Relaxed crystal structures

LiMn5O8 (I-4m2), relaxed in r2SCAN:
{"group": "I-4m2", "cell": {"a": 6.076, "c": 7.926}, "sites": [["Li", "2a", 0, 0, 0], ["Mn", "2c", 0, 0.5, 0.25], ["Mn", "8i", 0.2527, 0, 0.3725], ["O", "8i", 0.2226, 0, 0.6131], ["O", "8i", 0.2766, 0, 0.137]]}
